Relaxed structures from a DFT study of Zr2Si (I4/mcm)

They can include metastable forms and reference structures, such as a clean host or a free molecule. Learned potentials proposed many of the starting structures, and made any amorphous part.

A crystal (Zr2Si), relaxed in rev-vdW-DF2:
{"group": "I4/mcm", "cell": {"a": 6.596, "c": 5.298}, "sites": [["Si", "4a", 0, 0, 0.25], ["Zr", "8h", 0.1576, 0.3424, 0]]}
